Relaxed crystal structures

Cu2Ga2SeS3 (C2), relaxed in r2SCAN+rVV10:
{"group": "C2", "cell": {"a": 11.883, "b": 5.358, "c": 5.376, "beta": 116.67}, "sites": [["Cu", "4c", 0.1324, 0, 0.8679], ["Ga", "4c", 0.1268, 0.4804, 0.3826], ["Se", "2a", 0, 0.7454, 0], ["S", "2b", 0, 0.2349, 0.5], ["S", "4c", 0.2498, 0.2356, 0.2516]]}

AgHg2GaSe4 (I-4), relaxed in r2SCAN+rVV10:
{"group": "I-4", "cell": {"a": 5.964, "c": 11.997}, "sites": [["Ag", "2a", 0, 0, 0], ["Hg", "2b", 0, 0, 0.5], ["Hg", "2c", 0, 0.5, 0.25], ["Ga", "2d", 0, 0.5, 0.75], ["Se", "8g", 0.2651, 0.2276, 0.1308]]}
